Relaxed point defects in CdMg15O16 (Cmmm)

Each is one defect in a periodic cell, named by the atoms that it adds and removes. Nearby atoms may have rearranged, and its site needn't be the most stable one. Unless it was free, the lattice is the bulk crystal's, which may come from another functional.

Cd in place of one O atom (Cd5Mg60O63, charge -3, atomic moments summing to 0.5 μB), loosely relaxed in r2SCAN:
128
Lattice="0 0 -11.9852 8.4937 6.0104 -5.9926 8.4937 -6.0104 -5.9926" pbc="T T T"
O 14.54 -0.058 -20.942
Mg 10.643 -1.497 -19.486
O 12.707 -1.517 -19.468
Mg 14.792 -1.533 -19.488
Mg 10.622 1.505 -19.466
O 12.693 1.514 -19.466
Mg 10.59 -4.49 -19.411
O 10.737 -2.925 -18.042
Mg 8.491 0.02 -17.971
O 10.62 0.006 -17.983
Mg 12.705 0.005 -17.977
O 14.724 -0.005 -17.963
O 10.658 2.963 -17.985
Mg 12.75 2.995 -17.975
Cd 8.492 -4.488 -16.474
Mg 10.613 -1.55 -16.48
O 12.738 -1.505 -16.48
Mg 14.84 -1.512 -16.48
O 8.49 -1.353 -16.479
O 8.491 1.417 -16.48
Mg 10.63 1.495 -16.479
O 12.724 1.502 -16.48
O 8.494 4.07 -16.481
Mg 4.277 0.005 -14.983
O 6.362 0.007 -14.976
Mg 8.491 0.021 -14.988
O 10.619 0.006 -14.976
Mg 12.705 0.004 -14.982
O 14.725 -0.005 -15
Mg 8.491 2.857 -14.972
O 6.324 2.963 -14.975
O 10.658 2.962 -14.974
Mg 12.75 2.995 -14.984
O 6.246 -2.923 -14.919
O 10.735 -2.927 -14.921
Mg 8.49 -2.787 -14.833
Cd 8.488 5.722 -14.849
Mg 6.395 -4.491 -13.552
Mg 10.585 -4.491 -13.554
Mg 2.189 -1.534 -13.473
O 4.275 -1.517 -13.492
Mg 6.339 -1.496 -13.473
Mg 10.644 -1.497 -13.474
O 12.707 -1.517 -13.492
Mg 14.793 -1.534 -13.472
O 8.491 -1.387 -13.452
O 8.491 1.432 -13.475
O 4.289 1.513 -13.494
Mg 6.361 1.505 -13.493
Mg 10.622 1.505 -13.493
O 12.693 1.513 -13.493
O 8.489 -4.128 -13.357
O 8.49 4.123 -13.414
Cd 8.49 -5.979 -12.07
O 6.339 -2.968 -11.963
O 10.642 -2.968 -11.963
O 2.437 -0.058 -12.02
O 14.544 -0.058 -12.017
Mg 4.356 -0.027 -12.011
O 6.392 0.004 -11.98
Mg 8.491 0.009 -11.992
O 10.59 0.004 -11.979
Mg 12.624 -0.028 -12.011
Mg 4.272 3.023 -12.006
O 6.352 2.983 -11.976
O 10.63 2.983 -11.976
Mg 12.711 3.022 -12.005
Mg 8.491 -2.89 -11.921
Mg 8.49 2.913 -11.945
Mg 6.342 -4.477 -10.488
Mg 10.64 -4.477 -10.488
O 8.492 -4.313 -10.488
Mg 2.147 -1.507 -10.487
O 4.309 -1.533 -10.488
Mg 6.352 -1.511 -10.487
Mg 10.63 -1.511 -10.488
O 12.672 -1.534 -10.487
Mg 14.835 -1.506 -10.487
O 8.491 -1.436 -10.486
Mg 2.414 1.426 -10.49
Mg 14.569 1.423 -10.487
O 4.361 1.518 -10.489
Mg 6.37 1.51 -10.487
O 8.491 1.462 -10.486
Mg 10.613 1.51 -10.487
O 12.622 1.52 -10.486
O 8.49 4.333 -10.487
Mg 8.492 -2.892 -9.051
O 6.34 -2.969 -9.01
O 10.643 -2.969 -9.011
O 2.439 -0.06 -8.96
Mg 4.358 -0.027 -8.963
O 6.392 0.004 -8.994
Mg 8.491 0.008 -8.981
O 10.589 0.004 -8.994
Mg 12.623 -0.027 -8.964
Mg 8.491 2.915 -9.026
Mg 4.271 3.022 -8.969
O 6.353 2.983 -8.998
O 10.63 2.984 -8.998
Mg 12.711 3.022 -8.969
Cd 8.491 -5.981 -8.91
O 8.496 -4.135 -7.617
O 8.494 4.131 -7.558
Mg 2.188 -1.534 -7.502
O 4.275 -1.517 -7.482
Mg 6.339 -1.497 -7.5
O 8.491 -1.391 -7.521
O 8.491 1.433 -7.499
O 4.29 1.512 -7.482
Mg 6.361 1.504 -7.481
Mg 6.394 -4.492 -7.424
O 6.248 -2.928 -6.054
Mg 8.494 -2.794 -6.14
Cd 8.487 5.73 -6.12
O 2.257 -0.005 -5.975
Mg 4.276 0.005 -5.993
O 6.362 0.006 -5.999
Mg 8.491 2.858 -6.003
Mg 4.232 2.995 -5.991
O 6.326 2.963 -6
Mg 2.142 -1.512 -4.495
O 4.244 -1.504 -4.495
Mg 6.369 -1.548 -4.495
O 4.258 1.502 -4.495
Mg 6.352 1.495 -4.495
O 2.257 -0.004 -3.011
Mg 4.232 2.996 -3

One Cd vacancy (Cd10Mg165O176, charge -2), relaxed in r2SCAN:
351
Lattice="0 -12.0209 8.9889 8.4937 6.0104 11.9852 -8.4937 6.0104 11.9852" pbc="T T T"
O 0 -1.748 1.52
Cd 0 0.001 2.826
Mg 0 -3.072 2.989
O 0 -4.546 4.499
O 0 -1.691 4.485
Mg -2.149 1.533 4.469
Mg 2.148 1.533 4.469
O 0 1.694 4.487
Cd 0 0.003 5.949
Mg 0 -6.011 5.995
Mg 0 -3.068 5.983
O -2.246 0.001 6.001
O 2.246 0.001 6.001
Mg -4.247 3.006 5.994
Mg 4.247 3.006 5.994
O 0 -7.456 7.491
O 0 -4.536 7.491
O 0 -1.696 7.487
Mg -2.162 -1.533 7.482
Mg 2.162 -1.533 7.482
O -4.264 1.51 7.492
Mg -2.167 1.54 7.485
Mg 2.166 1.54 7.484
O 4.264 1.51 7.492
O 0 1.701 7.489
Mg 0 -9.012 8.99
O -2.126 -6.004 8.99
Mg 0 -6.021 8.989
O 2.126 -6.004 8.99
Mg 0 -3.076 8.984
O -2.142 -3.016 8.989
O 2.142 -3.016 8.989
Mg -4.283 0.007 8.989
O -2.245 0.001 8.993
Cd 0 0.003 8.977
O 2.245 0.001 8.993
Mg 4.283 0.007 8.989
Mg -4.266 3.019 9.001
O -2.141 3.02 8.989
O 2.141 3.02 8.989
Mg 4.265 3.019 9.001
Mg 0 3.079 8.987
O 0 -10.272 10.51
Mg -2.119 -7.524 10.486
O 0 -7.455 10.49
Mg 2.119 -7.524 10.486
Mg -2.129 -4.517 10.486
O 0 -4.536 10.488
Mg 2.128 -4.517 10.486
O 0 -1.699 10.486
O -4.264 -1.511 10.488
Mg -2.166 -1.536 10.485
Mg 2.166 -1.536 10.485
O 4.264 -1.511 10.488
O -4.264 1.508 10.49
Mg -2.171 1.544 10.486
Mg 2.171 1.544 10.486
O 4.263 1.508 10.49
O 0 1.703 10.487
O -4.224 4.498 10.486
Mg -2.138 4.516 10.489
O 0 4.544 10.488
Mg 2.138 4.516 10.489
O 4.224 4.498 10.486
Mg -6.422 4.526 10.553
Mg 6.422 4.526 10.553
O -2.146 -8.989 11.992
O 2.146 -8.989 11.992
Mg 0 -8.948 11.978
O -2.125 -6.004 11.988
Mg 0 -6.013 11.983
O 2.124 -6.004 11.988
Mg 0 -3.077 11.984
Mg -4.248 -3.006 11.988
O -2.141 -3.017 11.986
O 2.141 -3.017 11.986
Mg 4.248 -3.006 11.988
Mg -4.286 0.007 11.987
O -2.244 -0.001 11.987
Cd 0 0.003 11.982
O 2.243 -0.001 11.987
Mg 4.286 0.007 11.987
O -6.349 2.979 11.986
Mg -4.266 3.024 11.985
O -2.139 3.019 11.986
O 2.139 3.019 11.986
Mg 4.266 3.023 11.986
O 6.348 2.979 11.986
Mg 0 3.081 11.985
O -6.236 6.011 11.986
Mg -4.24 6.011 11.986
O -2.119 6.011 11.986
Mg 0 6.011 11.986
O 2.119 6.011 11.986
Mg 4.24 6.011 11.987
O 6.235 6.011 11.986
Mg -6.422 4.526 13.419
Mg 6.422 4.526 13.419
Mg -2.13 -7.513 13.481
O 0 -7.471 13.489
Mg 2.13 -7.513 13.481
O -4.229 -4.498 13.484
Mg -2.131 -4.516 13.485
O 0 -4.542 13.485
Mg 2.131 -4.516 13.485
O 4.229 -4.498 13.485
O 0 -1.701 13.484
Mg -6.367 -1.495 13.488
O -4.263 -1.512 13.485
Mg -2.168 -1.538 13.485
Mg 2.168 -1.538 13.485
O 4.263 -1.512 13.485
Mg 6.367 -1.495 13.488
Mg -6.375 1.513 13.484
O -4.262 1.508 13.484
Mg -2.172 1.545 13.483
Mg 2.171 1.545 13.483
O 4.262 1.508 13.484
Mg 6.375 1.513 13.484
O 0 1.703 13.485
O -4.224 4.498 13.486
Mg -2.139 4.517 13.482
O 0 4.544 13.485
Mg 2.138 4.517 13.481
O 4.224 4.498 13.486
O -2.141 -8.999 14.983
O 2.141 -8.999 14.983
Mg 0 -8.949 14.974
Mg -4.218 -6.013 14.991
O -2.123 -6.009 14.983
Mg 0 -6.013 14.984
O 2.123 -6.009 14.983
Mg 4.217 -6.012 14.991
Mg 0 -3.079 14.983
O -6.352 -2.992 14.983
Mg -4.253 -3.008 14.99
O -2.141 -3.02 14.982
O 2.141 -3.02 14.982
Mg 4.253 -3.008 14.99
O 6.352 -2.992 14.984
O -6.368 -0.004 14.984
Mg -4.285 0.005 14.982
O -2.243 0 14.983
Cd 0 0.002 14.983
O 2.243 0 14.983
Mg 4.285 0.005 14.982
O 6.367 -0.004 14.984
O -6.347 2.981 14.988
Mg -4.267 3.02 14.969
O -2.141 3.021 14.983
O 2.14 3.021 14.983
Mg 4.267 3.02 14.969
O 6.347 2.981 14.988
Mg 0 3.082 14.981
O -6.249 6.011 14.996
Mg -4.23 6.012 14.964
O -2.122 6.011 14.984
Mg 0 6.013 14.981
O 2.121 6.011 14.983
Mg 4.23 6.012 14.964
O 6.249 6.011 14.995
O -4.229 -7.52 16.48
Mg -2.134 -7.508 16.482
O 0 -7.476 16.481
Mg 2.134 -7.508 16.482
O 4.229 -7.52 16.48
Mg -6.346 -4.479 16.509
O -4.229 -4.5 16.48
Mg -2.136 -4.516 16.485
O 0 -4.543 16.48
Mg 2.136 -4.516 16.485
O 4.228 -4.5 16.48
Mg 6.346 -4.479 16.51
O 0 -1.703 16.48
Mg -6.366 -1.5 16.486
O -4.261 -1.509 16.48
Mg -2.171 -1.541 16.483
Mg 2.17 -1.542 16.483
O 4.261 -1.509 16.48
Mg 6.366 -1.5 16.486
Mg -6.366 1.502 16.476
O -4.261 1.511 16.482
Mg -2.171 1.543 16.479
Mg 2.17 1.543 16.478
O 4.261 1.511 16.482
Mg 6.366 1.502 16.476
O 0 1.704 16.482
Mg -6.346 4.48 16.452
O -4.229 4.501 16.482
Mg -2.136 4.518 16.477
O 0 4.545 16.481
Mg 2.136 4.518 16.477
O 4.228 4.501 16.482
Mg 6.346 4.481 16.452
O -4.229 7.522 16.482
Mg -2.134 7.51 16.479
O 0 7.478 16.48
Mg 2.134 7.51 16.479
O 4.228 7.522 16.482
O -6.249 -6.01 17.966
Mg -4.23 -6.011 17.998
O -2.122 -6.01 17.978
Mg 0 -6.011 17.98
O 2.122 -6.01 17.978
Mg 4.23 -6.011 17.998
O 6.249 -6.01 17.966
Mg 0 -3.08 17.98
O -6.347 -2.979 17.974
Mg -4.267 -3.018 17.993
O -2.141 -3.019 17.979
O 2.14 -3.019 17.978
Mg 4.267 -3.018 17.993
O 6.347 -2.979 17.974
O -6.368 0.005 17.978
Mg -4.285 -0.003 17.98
O -2.243 0.002 17.979
Cd 0 0 17.979
O 2.243 0.002 17.979
Mg 4.285 -0.003 17.979
O 6.368 0.006 17.978
O -6.352 2.993 17.978
Mg -4.253 3.01 17.972
O -2.141 3.021 17.98
O 2.141 3.021 17.979
Mg 4.253 3.01 17.972
O 6.352 2.993 17.979
Mg 0 3.081 17.979
Mg -4.218 6.014 17.971
O -2.123 6.01 17.979
Mg 0 6.015 17.978
O 2.123 6.01 17.978
Mg 4.217 6.014 17.971
O -2.141 9.001 17.979
Mg 0 8.951 17.988
O 2.141 9.001 17.979
Mg -6.422 -4.525 19.542
O -4.224 -4.496 19.475
Mg -2.139 -4.516 19.48
O 0 -4.543 19.477
Mg 2.138 -4.516 19.48
O 4.224 -4.496 19.476
Mg 6.422 -4.525 19.542
O 0 -1.702 19.477
Mg -6.375 -1.512 19.478
O -4.262 -1.507 19.478
Mg -2.171 -1.543 19.479
Mg 2.171 -1.543 19.479
O 4.262 -1.506 19.478
Mg 6.375 -1.512 19.478
Mg -6.367 1.496 19.474
O -4.263 1.514 19.477
Mg -2.168 1.54 19.477
Mg 2.168 1.54 19.477
O 4.263 1.514 19.476
Mg 6.367 1.496 19.474
O 0 1.703 19.478
O -4.229 4.5 19.477
Mg -2.131 4.517 19.477
O 0 4.543 19.477
Mg 2.131 4.517 19.477
O 4.229 4.5 19.477
Mg -2.13 7.514 19.481
O 0 7.473 19.473
Mg 2.13 7.514 19.481
Mg 0 -3.079 20.977
O -6.349 -2.977 20.975
Mg -4.266 -3.022 20.976
O -2.139 -3.017 20.976
O 2.139 -3.017 20.976
Mg 4.266 -3.022 20.976
O 6.348 -2.977 20.975
Mg -4.286 -0.005 20.975
O -2.244 0.002 20.974
Cd 0 -0.002 20.98
O 2.243 0.002 20.974
Mg 4.286 -0.005 20.975
Mg -4.248 3.007 20.974
O -2.142 3.019 20.976
O 2.141 3.019 20.976
Mg 4.248 3.007 20.974
Mg 0 3.079 20.978
O -2.124 6.005 20.973
Mg 0 6.015 20.978
O 2.124 6.005 20.973
Mg 0 8.95 20.983
O -2.146 8.991 20.969
O 2.146 8.991 20.969
Mg -6.422 -4.524 22.409
Mg 6.422 -4.525 22.409
O -4.224 -4.496 22.476
Mg -2.138 -4.514 22.473
O 0 -4.543 22.474
Mg 2.138 -4.514 22.473
O 4.224 -4.496 22.476
O 0 -1.701 22.475
O -4.264 -1.506 22.472
Mg -2.171 -1.543 22.476
Mg 2.171 -1.543 22.475
O 4.264 -1.506 22.472
O -4.264 1.513 22.473
Mg -2.166 1.538 22.477
Mg 2.166 1.538 22.477
O 4.264 1.513 22.473
O 0 1.701 22.476
Mg -2.128 4.518 22.476
O 0 4.538 22.474
Mg 2.128 4.518 22.476
Mg -2.119 7.525 22.475
O 0 7.458 22.472
Mg 2.119 7.525 22.475
O 0 10.273 22.452
Mg 0 -3.077 23.975
Mg -4.266 -3.017 23.961
O -2.141 -3.018 23.973
O 2.141 -3.018 23.972
Mg 4.265 -3.017 23.961
Mg -4.283 -0.005 23.973
O -2.245 0.001 23.968
Cd 0 -0.002 23.985
O 2.245 0.001 23.968
Mg 4.283 -0.005 23.973
O -2.142 3.018 23.973
O 2.142 3.018 23.973
Mg 0 3.078 23.978
O -2.126 6.006 23.972
Mg 0 6.023 23.973
O 2.126 6.006 23.972
Mg 0 9.013 23.971
O 0 -1.7 25.473
O -4.264 -1.509 25.47
Mg -2.167 -1.539 25.477
Mg 2.166 -1.539 25.477
O 4.264 -1.509 25.47
Mg -2.162 1.535 25.48
Mg 2.162 1.535 25.48
O 0 1.698 25.475
O 0 4.537 25.47
O 0 7.458 25.471
O -2.246 0 26.961
Cd 0 -0.001 27.013
O 2.246 0 26.961
Mg 0 3.07 26.979
Mg 0 6.012 26.967
O 0 -1.693 28.475
Mg -2.149 -1.531 28.493
Mg 2.148 -1.531 28.493
O 0 1.692 28.476
O 0 4.547 28.463
Mg 0 3.073 29.972
Cd 0 0.001 30.136
O 0 1.75 31.441
